Relaxed surfaces of Zr6Ga2C (P21/c)

Miller indices refer to the conventional cell with roughly a = 5.8 Å, b = 7.1 Å, c = 10.4 Å, beta = 122.6°. A slab's termination, or an adsorbate's site, needn't be the most stable one. Unless it was free, the lattice is the bulk crystal's, which may come from another functional.

A (011) slab (4 C, 8 Ga and 24 Zr atoms), relaxed in RPBE with the first 22 atoms held:
36
Lattice="5.8274 0 0 -0.2078 11.3162 0 0 0 24.6005" pbc="T T F"
Ga 0.448 0.089 6.082
Zr 2.022 9.289 6.454
Zr 0.471 6.069 6.871
Zr 0.812 2.836 7
Zr 3.724 0.726 7.113
Zr 3.855 4.057 7.177
Ga 3.272 6.746 7.285
Zr 4.824 9.116 7.59
C -0.046 4.478 8.337
C 2.802 10.179 8.281
Zr 0.81 11.228 8.864
Ga 2.558 2.251 9.114
Zr 1.956 4.942 9.418
Zr 2.13 8.277 9.434
Zr 4.925 6.159 9.683
Zr 5.22 2.836 9.875
Zr 3.62 11.133 10.192
Ga 5.34 8.911 10.307
Ga 0.487 4.596 11.793
Zr 2.207 2.373 11.908
Zr 0.607 10.671 12.226
Zr 0.902 7.347 12.418
Zr 3.697 5.228 12.67
Zr 3.87 8.564 12.684
Ga 3.269 11.256 12.987
Zr 5.017 2.277 13.239
C 3.025 3.325 13.82
C 0.046 9.027 13.763
Zr 1.004 4.389 14.51
Ga 2.554 6.759 14.815
Zr 1.974 9.448 14.918
Zr 2.31 1.463 14.99
Zr 5.017 10.672 15.099
Zr 5.354 7.436 15.228
Zr 3.808 4.217 15.648
Ga 5.585 2.098 16.021

A (011) slab with CZr6 beyond the crystal's formula (8 C, 14 Ga and 48 Zr atoms, net moment 14.5 μB), relaxed in r2SCAN:
70
Lattice="5.7921 0 0 -0.3752 22.4415 0 0 0 24.5206" pbc="T T F"
Ga 0.417 0.066 7.375
Zr 1.802 9.435 7.746
Zr 1.844 20.453 7.677
Zr 0.425 6.093 8.142
Zr 0.39 17.263 8.091
Zr 0.768 14.035 8.229
Zr 3.685 0.747 8.337
Zr 0.793 2.783 8.267
Zr 3.809 4.045 8.427
Zr 3.742 15.19 8.402
Ga 3.172 6.699 8.543
Zr 3.769 11.872 8.484
Ga 3.152 17.886 8.521
Zr 4.652 20.243 8.825
Zr 4.693 8.958 8.952
C 2.724 10.115 9.535
C -0.128 15.639 9.517
C 2.636 21.315 9.496
C 5.715 4.453 9.559
Zr 0.747 11.183 10.078
Zr 0.649 22.366 10.09
Ga 2.522 2.249 10.335
Ga 2.41 13.427 10.319
Zr 1.976 8.201 10.639
Zr 1.842 16.102 10.627
Zr 1.951 19.416 10.625
Zr 1.894 4.91 10.665
Zr 4.845 6.145 10.916
Zr 4.776 17.322 10.86
Zr 5.147 2.824 11.121
Zr 5.059 13.98 11.052
Zr 3.578 11.008 11.449
Zr 3.433 22.256 11.411
Ga 5.149 20.045 11.508
Ga 5.274 8.85 11.598
Ga 0.33 15.741 12.922
Ga 0.455 4.546 13.012
Zr 2.172 2.335 13.11
Zr 2.027 13.583 13.072
Zr 0.458 21.767 13.4
Zr 0.545 10.611 13.468
Zr 0.759 18.446 13.604
Zr 0.828 7.269 13.661
Zr 3.653 5.175 13.896
Zr 3.763 8.489 13.894
Zr 3.628 16.39 13.882
Zr 3.71 19.681 13.855
Ga 3.194 11.164 14.202
Ga 3.083 22.342 14.186
Zr 4.955 2.225 14.431
Zr 4.858 13.408 14.443
C 2.969 3.276 15.025
C -0.059 8.952 15.004
C 2.881 14.475 14.985
C -0.11 20.138 14.961
Zr 0.911 15.633 15.568
Zr 0.953 4.348 15.696
Ga 2.452 6.705 16
Zr 1.835 12.719 16.037
Ga 2.432 17.892 15.978
Zr 1.863 9.401 16.119
Zr 1.795 20.546 16.093
Zr 2.295 1.402 16.183
Zr 4.836 10.555 16.291
Zr 4.812 21.808 16.254
Zr 5.215 7.328 16.43
Zr 5.18 18.497 16.378
Zr 3.761 4.138 16.843
Zr 3.802 15.156 16.774
Ga 5.563 2.083 17.145

A (011) slab with CZr6 beyond the crystal's formula (8 C, 14 Ga and 48 Zr atoms, net moment 17 μB), relaxed in r2SCAN:
70
Lattice="11.2223 0 0 0.1936 11.5826 0 0 0 24.5206" pbc="T T F"
Ga 0.275 11.115 7.333
Zr 9.424 3.739 7.735
Zr 9.374 9.431 7.672
Zr 6.178 5.182 8.13
Zr 6.243 10.977 8.122
Zr 2.981 10.694 8.229
Zr 2.92 4.838 8.267
Zr 4.079 1.877 8.433
Zr 4.112 7.622 8.415
Zr 0.76 7.75 8.396
Zr 0.843 1.93 8.472
Ga 6.771 2.402 8.522
Ga 6.779 8.217 8.557
Zr 9.07 0.859 8.792
Zr 9.074 6.68 8.938
C 10.207 2.851 9.494
C 4.539 5.721 9.55
C 10.203 8.661 9.519
C 4.642 11.524 9.552
Zr 11.257 4.83 10.072
Zr 11.347 10.598 10.07
Ga 2.361 8.973 10.285
Ga 2.316 3.226 10.379
Zr 8.281 3.56 10.626
Zr 8.334 9.399 10.642
Zr 4.997 3.75 10.666
Zr 5.033 9.542 10.662
Zr 6.147 0.78 10.903
Zr 6.227 6.581 10.907
Zr 2.819 0.56 11.096
Zr 2.874 6.328 11.078
Zr 11.081 2.015 11.445
Zr 11.125 7.796 11.401
Ga 8.864 0.363 11.506
Ga 8.939 6.089 11.565
Ga 4.622 5.27 12.955
Ga 4.698 10.996 13.014
Zr 2.436 3.563 13.119
Zr 2.481 9.344 13.075
Zr 10.688 5.031 13.443
Zr 10.743 10.799 13.424
Zr 7.335 4.778 13.614
Zr 7.415 10.579 13.618
Zr 8.529 1.817 13.859
Zr 5.228 1.96 13.879
Zr 8.565 7.609 13.855
Zr 5.281 7.799 13.894
Ga 11.246 8.133 14.142
Ga 11.201 2.386 14.236
Zr 2.305 6.529 14.449
Zr 2.215 0.761 14.45
C 3.359 2.698 15.002
C 9.023 5.638 14.971
C 3.355 8.508 15.027
C 9.113 11.417 14.969
Zr 4.488 4.679 15.582
Zr 4.492 10.5 15.729
Ga 6.783 3.142 15.964
Ga 6.791 8.957 15.999
Zr 1.497 9.429 16.049
Zr 1.58 3.61 16.125
Zr 9.45 3.737 16.106
Zr 9.483 9.482 16.087
Zr 10.581 0.665 16.292
Zr 10.642 6.521 16.253
Zr 7.319 0.382 16.398
Zr 7.384 6.177 16.391
Zr 4.188 1.929 16.848
Zr 4.138 7.62 16.786
Ga 2.065 0.244 17.188

A (011) slab with CZr6 beyond the crystal's formula (4 C, 6 Ga and 24 Zr atoms, net moment 5 μB), relaxed in r2SCAN:
34
Lattice="5.7921 0 0 -0.1876 11.2208 0 0 0 24.308" pbc="T T F"
Zr 1.812 9.466 7.618
Zr 0.504 6.13 8.033
Zr 0.931 2.868 8.144
Zr 3.9 3.983 8.325
Zr 3.974 0.678 8.393
Ga 3.258 6.662 8.419
Zr 4.723 8.962 8.821
C 0.018 4.454 9.431
C 2.741 10.121 9.405
Zr 0.756 11.192 9.961
Ga 2.583 2.223 10.22
Zr 1.982 4.909 10.525
Zr 1.992 8.184 10.47
Zr 4.91 6.127 10.786
Zr 5.234 2.755 10.957
Zr 3.586 10.999 11.335
Ga 5.307 8.848 11.471
Ga 0.485 4.522 12.837
Zr 2.206 2.371 12.973
Zr 0.558 10.615 13.351
Zr 0.883 7.243 13.522
Zr 3.8 5.186 13.838
Zr 3.81 8.462 13.783
Ga 3.209 11.147 14.088
Zr 5.036 2.178 14.347
C 3.051 3.249 14.903
C -0.018 8.916 14.877
Zr 1.069 4.409 15.487
Zr 2.005 1.471 15.915
Ga 2.535 6.708 15.889
Zr 1.892 9.387 15.983
Zr 4.862 10.502 16.164
Zr 5.288 7.24 16.275
Zr 3.98 3.904 16.69

A (011) slab with Ga2Zr12 beyond the crystal's formula (6 C, 14 Ga and 48 Zr atoms, net moment 14.5 μB), relaxed in r2SCAN:
68
Lattice="5.7921 0 0 -0.3752 22.4415 0 0 0 24.5206" pbc="T T F"
Ga 0.413 0.093 7.377
Zr 1.845 20.485 7.689
Zr 0.567 6.117 8.131
Zr 2.12 9.501 8.115
Zr 0.358 17.301 8.156
Zr 0.891 2.809 8.252
Zr 0.718 14.089 8.263
Zr 3.719 0.781 8.386
Zr 3.726 15.217 8.437
Zr 3.904 4.086 8.455
Ga 3.323 6.766 8.54
Zr 4.08 12.12 8.533
Ga 3.132 17.914 8.546
Zr 4.987 8.961 8.848
Zr 4.644 20.272 8.835
C 0.037 4.476 9.543
C 2.618 21.339 9.513
C -0.163 15.675 9.586
Zr 0.642 22.405 10.093
Zr 0.684 11.204 10.249
Ga 2.417 13.434 10.326
Ga 2.549 2.279 10.392
Zr 1.919 19.428 10.623
Zr 2.008 4.96 10.662
Zr 1.993 8.147 10.661
Zr 1.797 16.122 10.686
Zr 4.943 6.128 10.909
Zr 4.737 17.345 10.913
Zr 5.233 2.814 11.089
Zr 5.059 13.963 11.071
Zr 3.524 10.993 11.33
Zr 3.428 22.282 11.417
Ga 5.217 8.834 11.546
Ga 5.13 20.078 11.526
Ga 0.575 4.536 12.975
Ga 0.287 15.734 12.995
Zr 1.989 13.53 13.104
Zr 2.268 2.377 13.191
Zr 0.559 10.556 13.432
Zr 0.358 21.849 13.45
Zr 0.849 7.242 13.611
Zr 0.68 18.466 13.608
Zr 3.62 19.69 13.835
Zr 3.799 5.223 13.86
Zr 3.784 8.41 13.859
Zr 3.498 16.383 13.897
Ga 3.243 11.091 14.129
Ga 3 22.378 14.195
Zr 5.108 2.166 14.272
Zr 4.775 13.407 14.428
C -0.213 20.137 14.935
C -0.037 8.894 14.978
C 2.799 14.473 15.008
Zr 0.805 4.409 15.672
Zr 0.772 15.54 15.686
Zr 1.712 1.25 15.987
Ga 2.469 6.604 15.98
Ga 2.285 17.898 15.975
Zr 1.888 9.284 16.066
Zr 2.073 12.59 16.134
Zr 1.691 20.595 16.084
Zr 4.901 10.561 16.268
Zr 4.699 21.723 16.257
Zr 3.672 3.869 16.406
Zr 5.225 7.253 16.389
Zr 5.059 18.51 16.365
Zr 3.571 15.327 16.832
Ga 5.379 13.277 17.144

A (011) slab with Ga2Zr12 beyond the crystal's formula (6 C, 14 Ga and 48 Zr atoms, net moment 5.1 μB), relaxed in r2SCAN:
68
Lattice="11.2223 0 0 0.1936 11.5826 0 0 0 24.5206" pbc="T T F"
Ga 0.402 10.783 7.278
Zr 9.391 9.319 7.685
Zr 9.593 3.579 8.124
Zr 6.235 5.141 8.128
Zr 3.054 10.613 8.241
Zr 6.29 10.893 8.192
Zr 2.925 4.86 8.273
Zr 0.981 1.579 8.438
Zr 4.163 7.617 8.435
Zr 4.127 1.788 8.478
Zr 0.834 7.727 8.465
Ga 6.831 2.351 8.551
Ga 6.836 8.14 8.578
Zr 9.034 0.664 8.669
Zr 9.142 6.582 8.988
C 4.57 5.672 9.521
C 10.243 8.6 9.553
C 4.674 11.458 9.619
Zr 11.344 10.595 10.077
Ga 2.309 3.133 10.296
Zr 0.121 4.922 10.27
Ga 2.381 8.999 10.411
Zr 5.013 3.695 10.613
Zr 8.209 3.677 10.645
Zr 8.364 9.364 10.641
Zr 5.063 9.486 10.74
Zr 6.146 0.753 10.944
Zr 6.243 6.533 10.888
Zr 2.907 6.329 11.041
Zr 2.77 0.476 11.107
Zr 11.053 2.066 11.277
Ga 8.881 0.369 11.443
Zr 11.172 7.808 11.471
Ga 8.927 6.19 11.623
Ga 4.635 5.169 12.898
Zr 2.39 3.551 13.049
Ga 4.681 10.99 13.078
Zr 2.509 9.293 13.244
Zr 10.792 10.883 13.414
Zr 10.655 5.03 13.479
Zr 7.319 4.827 13.633
Zr 7.416 10.607 13.576
Zr 8.499 1.873 13.78
Zr 5.198 1.995 13.879
Zr 5.352 7.682 13.876
Zr 8.549 7.664 13.907
Ga 11.181 2.36 14.11
Ga 11.253 8.226 14.225
Zr 2.218 6.437 14.251
Zr 2.218 0.764 14.444
C 9.081 11.483 14.902
C 3.318 2.759 14.967
C 8.992 5.687 14.999
Zr 4.42 4.777 15.532
Ga 6.726 3.219 15.942
Zr 4.528 10.696 15.852
Ga 6.731 9.008 15.969
Zr 9.435 9.571 16.042
Zr 1.506 3.632 16.055
Zr 9.399 3.742 16.085
Zr 1.359 9.78 16.082
Zr 10.637 6.499 16.248
Zr 7.272 0.466 16.329
Zr 10.508 0.746 16.279
Zr 7.327 6.218 16.392
Zr 3.969 7.78 16.397
Zr 4.171 2.041 16.836
Ga 1.938 0.576 17.242

A (011) slab with Ga4Zr12 beyond the crystal's formula (6 C, 16 Ga and 48 Zr atoms, net moment 16.6 μB), relaxed in r2SCAN:
70
Lattice="5.7921 0 0 -0.3752 22.4415 0 0 0 24.5206" pbc="T T F"
Ga 0.662 0.103 7.352
Ga 0.234 11.307 7.399
Zr 2.037 9.26 7.71
Zr 1.983 20.485 7.889
Zr 0.519 6.07 8.127
Zr 0.826 2.818 8.208
Zr 0.423 17.237 8.155
Zr 0.74 13.999 8.285
Zr 3.915 0.773 8.364
Zr 3.863 4.027 8.404
Zr 3.544 11.983 8.408
Ga 3.29 6.703 8.548
Zr 3.751 15.272 8.495
Ga 3.178 17.936 8.606
Zr 4.866 20.221 8.701
Zr 4.837 9.039 8.855
C -0.024 4.446 9.548
C 2.818 10.109 9.535
C -0.115 15.647 9.605
Zr 0.844 11.17 10.118
Zr 0.485 22.398 10.156
Ga 2.522 2.215 10.283
Ga 2.398 13.479 10.424
Zr 1.949 4.884 10.661
Zr 2.121 8.211 10.66
Zr 1.855 16.168 10.736
Zr 1.828 19.392 10.673
Zr 4.903 6.126 10.901
Zr 4.796 17.321 10.946
Zr 5.165 2.773 11.069
Zr 5.082 14.017 11.151
Zr 3.318 22.243 11.324
Ga 5.333 8.844 11.545
Zr 3.626 11.036 11.454
Ga 4.997 20.067 11.452
Ga 0.459 4.526 12.975
Zr 2.166 2.335 13.067
Ga 0.42 15.745 13.069
Zr 2.099 13.569 13.197
Zr 0.335 21.794 13.369
Zr 0.627 10.597 13.452
Zr 0.889 7.244 13.62
Zr 0.621 18.491 13.575
Zr 3.589 16.42 13.848
Zr 3.562 19.644 13.784
Zr 3.671 5.159 13.86
Zr 3.844 8.487 13.859
Ga 3.019 22.332 14.097
Ga 3.27 11.155 14.238
Zr 4.948 2.2 14.403
Zr 4.931 13.414 14.365
C -0.26 20.165 14.915
C 2.974 3.261 14.986
C 0.024 8.924 14.972
Zr 0.956 4.331 15.666
Zr 0.55 15.591 15.82
Ga 2.239 17.875 15.915
Ga 2.502 6.668 15.972
Zr 1.666 20.54 16.026
Zr 2.248 1.387 16.112
Zr 1.929 9.343 16.116
Zr 1.877 12.597 16.156
Zr 4.677 21.813 16.236
Zr 4.966 10.552 16.312
Zr 5.273 7.3 16.394
Zr 4.994 18.575 16.365
Zr 3.434 15.327 16.632
Zr 3.755 4.11 16.81
Ga 5.558 2.063 17.122
Ga 5.13 13.267 17.169

A (011) slab with Ga4Zr10 beyond the crystal's formula (6 C, 16 Ga and 46 Zr atoms, net moment 13.4 μB), relaxed in r2SCAN:
68
Lattice="5.7921 0 0 -0.3752 22.4415 0 0 0 24.5206" pbc="T T F"
Ga 0.29 11.354 7.395
Zr 2.055 9.271 7.724
Zr 0.55 6.087 8.138
Zr 0.731 14.085 8.199
Zr 0.398 17.416 8.162
Zr 0.838 2.923 8.263
Zr 3.86 3.959 8.408
Zr 3.583 12.014 8.381
Zr 3.746 15.386 8.404
Zr 1.922 21.952 8.528
Ga 3.314 6.694 8.571
Ga 3.194 18.05 8.605
Ga 4.578 1.084 8.677
Zr 4.861 9.064 8.834
Zr 4.56 20.415 8.885
C 2.851 10.147 9.533
C -0.117 15.765 9.505
C -0.012 4.468 9.566
Zr 0.88 11.21 10.115
Ga 2.546 2.091 10.204
Ga 2.393 13.559 10.307
Zr 1.673 19.538 10.482
Zr 0.623 0.092 10.571
Zr 1.842 16.261 10.616
Zr 1.983 4.816 10.663
Zr 2.144 8.247 10.677
Zr 4.905 6.125 10.902
Zr 4.766 17.366 10.943
Zr 5.095 14.072 10.977
Zr 5.073 2.903 11.145
Zr 3.16 22.188 11.425
Ga 5.297 8.831 11.517
Zr 3.661 11.1 11.452
Ga 4.929 20.066 11.56
Ga 0.495 4.54 13.004
Ga 0.488 15.745 12.96
Zr 2.131 2.27 13.068
Zr 2.257 13.624 13.096
Zr 0.719 10.467 13.375
Zr 0.322 21.74 13.544
Zr 0.887 7.245 13.619
Zr 0.651 18.446 13.577
Zr 3.648 5.124 13.844
Zr 3.81 8.554 13.858
Zr 5.169 13.278 13.95
Zr 3.575 19.551 13.905
Zr 3.744 16.273 14.039
Ga 3.023 22.253 14.213
Ga 3.247 11.279 14.317
Zr 4.912 2.16 14.406
C 2.941 3.224 14.988
C 0.012 8.902 14.955
C -0.258 20.047 15.015
Zr 0.857 15.396 15.636
Zr 0.931 4.306 15.687
Ga 1.214 12.286 15.844
Ga 2.478 6.677 15.95
Ga 2.223 17.762 15.916
Zr 3.495 13.86 15.992
Zr 2.209 1.356 16.14
Zr 1.932 9.411 16.113
Zr 1.671 20.425 16.117
Zr 4.954 10.447 16.258
Zr 4.686 21.726 16.321
Zr 5.242 7.283 16.383
Zr 5.018 18.396 16.358
Zr 3.738 4.099 16.797
Ga 5.502 2.016 17.126

A (011) slab with Ga4Zr12 beyond the crystal's formula (6 C, 16 Ga and 48 Zr atoms, net moment 16.4 μB), relaxed in r2SCAN:
70
Lattice="5.7921 0 0 -0.3752 22.4415 0 0 0 24.5206" pbc="T T F"
Ga 0.445 0.034 7.39
Ga 0.12 11.281 7.442
Zr 1.919 9.238 7.743
Zr 1.843 20.389 7.739
Zr 0.48 6.041 8.109
Zr 0.82 2.754 8.244
Zr 0.489 13.944 8.244
Zr 3.69 0.727 8.317
Zr 3.342 11.988 8.316
Zr 3.423 15.163 8.314
Zr 3.839 4.044 8.401
Zr 0.422 17.176 8.368
Ga 3.233 6.708 8.549
Ga 3.189 17.888 8.636
Zr 4.665 20.247 8.837
Zr 4.734 9.06 8.905
C -0.033 4.427 9.538
C 2.742 10.136 9.545
C 2.654 21.32 9.516
Zr 0.669 22.362 10.11
Zr 0.782 11.166 10.204
Ga 2.547 2.246 10.316
Ga 2.208 13.53 10.325
Zr 1.937 4.903 10.67
Zr 2.063 8.227 10.699
Zr 1.966 19.452 10.705
Zr 1.987 16.239 10.792
Zr 4.888 6.13 10.866
Zr 4.87 14.143 11.008
Zr 4.823 17.374 10.983
Zr 5.16 2.828 11.101
Zr 3.607 11.124 11.416
Zr 3.45 22.281 11.422
Ga 5.138 20.075 11.531
Ga 5.264 8.872 11.566
Ga 0.466 4.516 12.99
Ga 0.341 15.719 12.955
Zr 2.155 2.31 13.098
Zr 1.997 13.467 13.105
Zr 0.444 21.763 13.42
Zr 0.782 7.217 13.538
Zr 0.735 10.448 13.512
Zr 3.617 8.352 13.729
Zr 0.716 18.461 13.654
Zr 3.638 5.139 13.816
Zr 3.541 16.364 13.822
Zr 3.667 19.687 13.851
Ga 3.396 11.061 14.196
Ga 3.057 22.345 14.205
Zr 4.823 13.425 14.317
Zr 4.936 2.229 14.41
C 2.95 3.271 15.005
C 2.862 14.455 14.976
C -0.154 20.164 14.983
Zr 0.87 15.531 15.616
Zr 0.94 4.344 15.684
Ga 2.415 6.703 15.884
Ga 2.372 17.883 15.971
Zr 1.766 20.547 16.119
Zr 2.289 1.422 16.203
Zr 5.183 7.415 16.152
Zr 2.182 9.428 16.207
Zr 2.263 12.603 16.205
Zr 5.116 10.647 16.277
Zr 4.784 21.837 16.277
Zr 5.124 18.55 16.412
Zr 3.761 4.202 16.782
Zr 3.685 15.353 16.777
Ga 5.534 2.115 17.131
Ga 5.485 13.31 17.078

A (11-1) slab (6 C, 12 Ga and 36 Zr atoms, net moment 7.7 μB), relaxed in r2SCAN with the first 18 atoms held:
54
Lattice="8.7139 0 0 0.1247 9.1401 0 0 0 27.7754" pbc="T T F"
Ga 2.407 0.378 11.98
Zr 4.99 1.662 12.541
Ga 2.387 5.473 12.621
Zr 8.52 1.547 12.792
Zr 0.693 7.657 12.806
Ga 6.826 3.731 12.977
Zr 4.223 7.542 13.057
Ga 6.806 8.825 13.618
Zr 0.695 4.027 14.346
Zr 4.225 4.296 14.283
Zr 6.873 6.158 14.387
Zr 2.453 1.282 14.637
C 0.249 1.866 15.039
C 4.669 6.436 15.039
Zr 6.759 2.451 15.441
Zr 2.465 6.715 15.691
Zr 8.642 8.846 15.733
Zr 5.112 8.577 15.795
Ga 2.222 2.189 8.213
Zr 8.514 3.385 8.217
Zr 4.76 6.894 8.413
Ga 6.699 0.248 8.456
Zr 4.632 3.505 8.513
Ga 2.163 4.898 8.536
Zr 8.729 6.921 8.458
Ga 6.736 5.197 9.097
Zr 4.087 0.663 9.668
Zr 0.573 0.433 9.797
Zr 6.849 2.352 10.303
Zr 2.571 6.969 10.353
C 4.572 2.759 10.563
C 0.272 7.356 10.554
Zr 6.735 7.962 10.875
Zr 2.34 3.043 11.091
Zr 8.611 5.138 11.168
Zr 4.987 4.92 11.265
Ga 2.515 4.051 16.415
Ga 2.412 0.014 17.134
Zr 5.034 5.395 17.095
Zr 8.658 5.27 17.152
Zr 0.675 2.228 17.291
Zr 4.239 2.145 17.44
Ga 6.936 7.408 17.513
Ga 6.799 3.426 18.053
Zr 6.852 0.738 18.735
Zr 0.847 7.658 18.809
Zr 4.363 8.038 18.866
Zr 2.515 4.699 19.089
C 4.711 1.011 19.503
C 0.422 5.504 19.465
Zr 2.515 1.438 19.793
Zr 6.976 5.932 19.814
Zr 8.565 3.47 20.128
Zr 5.167 3.051 20.229

A (11-2) slab (6 C, 12 Ga and 36 Zr atoms, net moment 9.7 μB), relaxed in r2SCAN with the first 21 atoms held:
54
Lattice="9.1409 0 0 -3.789 9.864 0 0 0 26.6967" pbc="T T F"
Zr -0.325 1.412 11.282
C 0.841 5.983 11.458
Zr 5.796 0.69 11.634
Zr -1.305 6.695 11.943
Zr 6.025 3.889 12.074
Zr 3.304 2.157 12.63
Ga -0.154 9.102 12.582
Zr 0.592 4.312 13.041
Zr 1.941 7.293 13.014
Ga 3.894 9.313 13.193
C 5.471 2.101 13.436
Ga 3.259 4.753 13.68
Zr -2.581 9.755 13.832
Zr 5.212 6.773 13.859
Zr 7.637 2.045 14.243
Ga -1.835 4.965 14.291
Zr 4.917 0.314 14.799
Zr -0.683 7.372 14.93
Zr 5.146 3.513 15.239
C -2.829 8.084 15.415
Zr 2.126 2.791 15.591
Zr 5.736 8.544 7.839
Zr 2.159 4.7 7.936
Zr 0.275 1.837 8.241
Ga 3.444 7.126 8.506
Zr 7.017 0.094 8.726
C 3.96 4.206 8.707
Zr 5.683 5.35 9.12
Ga -1.397 7.227 9.07
Zr 4.29 2.281 9.435
C 0.026 0 9.524
Ga 6.983 2.739 9.586
Zr -0.167 4.731 9.899
Zr 1.16 7.709 10.024
Ga 1.769 2.824 10.34
Zr -1.607 9.787 10.287
Zr 2.983 5.225 10.847
Zr 4.7 8.065 10.837
Zr 2.375 6.008 16.022
Zr 4.138 8.833 15.969
Ga 0.006 1.363 16.523
Zr -0.418 4.244 16.606
Zr 6.05 6.363 16.858
Zr -1.887 9.29 17.05
Ga 3.887 1.425 17.321
Zr 6.588 1.79 17.314
C 1.753 4.201 17.351
Ga -0.466 6.864 17.712
Zr 1.56 8.813 17.777
Zr 3.923 4.143 18.118
Ga 3.707 7.057 18.311
Zr 1.495 2.383 18.634
Zr 4.586 9.719 18.804
Zr 1.459 5.54 19.033

A (21-2) slab (8 C, 16 Ga and 48 Zr atoms, net moment 17.5 μB), relaxed in r2SCAN with the first 31 atoms held:
72
Lattice="8.7139 0 0 0.1247 15.2828 0 0 0 25.6331" pbc="T T F"
Ga 2.282 1.668 10.838
Zr 2.215 4.445 10.885
Zr 2.329 8.298 10.964
Zr 0.568 14.929 11.082
Zr 4.098 14.746 11.289
Zr 4.863 6.194 11.53
Zr 8.393 6.469 11.549
C 0.125 8.738 11.519
Zr 0.571 11.008 11.49
Zr 4.101 11.283 11.509
Zr 4.865 2.731 11.75
Zr 8.395 2.548 11.957
Zr 6.635 9.179 12.075
Ga 6.557 0.526 12.2
Zr 6.748 13.032 12.154
Ga 6.701 4.581 12.774
Ga 2.262 6.351 12.944
C 4.544 13.108 12.859
Ga 2.407 10.407 13.518
Zr 2.329 1.753 13.643
Zr 2.34 13.183 13.564
Zr 0.568 8.385 13.761
Zr 4.098 8.202 13.968
C 0.125 2.194 14.199
Zr 0.571 4.463 14.169
Zr 4.101 4.739 14.188
Zr 4.987 14.932 14.209
Zr 8.517 15.208 14.228
Zr 4.99 11.469 14.429
Zr 8.52 11.286 14.636
Zr 6.635 2.635 14.754
Ga 2.144 3.94 7.485
Ga 2.289 8.137 8.153
Zr 2.276 15.027 8.457
Zr 3.947 5.826 8.58
Zr 0.593 5.95 8.573
Zr 2.388 10.83 8.718
Zr 0.451 2.201 8.826
Zr 4.023 2.556 8.826
Zr 4.929 13.083 8.81
C 8.795 15.273 8.808
Zr 8.431 13.046 8.914
Zr 4.907 8.898 9.235
C 4.53 11.02 9.169
Ga 6.703 6.819 9.262
Zr 8.442 9.003 9.326
Zr 6.552 0.554 9.462
Zr 6.694 4.093 9.722
Ga 6.562 11.099 9.953
C 4.436 4.331 10.165
Ga 2.242 12.979 10.325
Zr 6.769 6.481 14.835
Ga 6.681 9.252 14.956
Ga 6.824 13.256 15.42
C 4.538 6.599 15.533
Ga 2.444 15.092 15.684
Zr 2.26 6.743 15.972
Zr 2.457 10.563 16.255
Zr 0.532 1.893 16.397
Ga 2.381 3.958 16.387
Zr 4.11 1.775 16.555
Zr 0.655 13.214 16.773
Zr 4.242 13.32 16.813
Zr 6.613 0.223 16.904
Zr 4.852 8.354 16.916
Zr 8.64 8.767 16.885
C 0.306 10.985 16.934
Zr 8.458 4.962 17.133
Zr 5.012 5.118 17.117
Zr 6.788 11.153 17.222
Ga 6.682 2.862 17.59
Ga 6.879 7.031 18.088

A (110) slab (6 C, 12 Ga and 36 Zr atoms, net moment 6 μB), relaxed in r2SCAN with the first 18 atoms held:
54
Lattice="9.1409 0 0 3.5513 9.7312 0 0 0 26.5521" pbc="T T F"
Zr 12.009 9.586 11.512
Ga 8.987 2.771 11.553
Zr 9.614 7.346 11.936
Ga 3.894 2.397 12.08
Zr 2.007 4.387 12.182
C 9.863 9.606 12.373
Zr 5.027 5.093 12.564
Ga 3.14 7.083 12.666
Zr 6.56 2.134 12.811
Ga 7.187 6.709 13.193
Zr 7.717 9.625 13.235
Zr 1.128 1.593 13.717
Zr 8.656 4.431 13.955
Zr 10.963 9.102 14.345
C 1.682 3.742 14.379
Zr 5.093 8.112 14.413
Zr 3.848 3.053 14.803
Zr 2.236 5.89 15.041
Zr 2.879 1.801 7.587
Ga 3.238 4.779 7.618
Ga 7.649 4.427 8.057
Zr 5.713 6.278 8.26
C 0.91 1.736 8.379
Zr 4.222 9.205 8.385
Ga 6.925 8.946 8.576
Zr 8.845 6.913 8.737
Zr 10.203 3.938 9.032
Zr 7.922 1.872 9.124
Ga 10.779 8.774 9.141
Zr 4.681 3.612 9.672
Zr 3.188 6.471 9.903
Zr 5.224 0.416 10.388
Zr 2.021 1.297 10.448
C 5.338 5.707 10.387
Zr 7.503 5.024 10.783
Zr 5.902 7.869 11.004
Ga 5.35 0.803 15.502
Zr 8.387 7.621 15.522
Zr 5.93 5.322 15.907
Ga 0.213 0.412 16.062
Zr 7.464 2.437 16.069
C 6.143 7.571 16.444
Zr 2.921 0.135 16.619
Zr 1.346 3.109 16.645
Ga 8.618 5.114 16.58
Ga 3.536 4.835 17.302
Zr 4.031 7.648 17.296
Zr 10.115 9.308 17.639
Zr 4.964 2.449 17.831
Zr 7.313 7.181 18.233
Zr 10.413 6.185 18.252
C 7.025 1.725 18.356
Zr 9.066 1.002 18.661
Zr 7.887 3.741 18.765
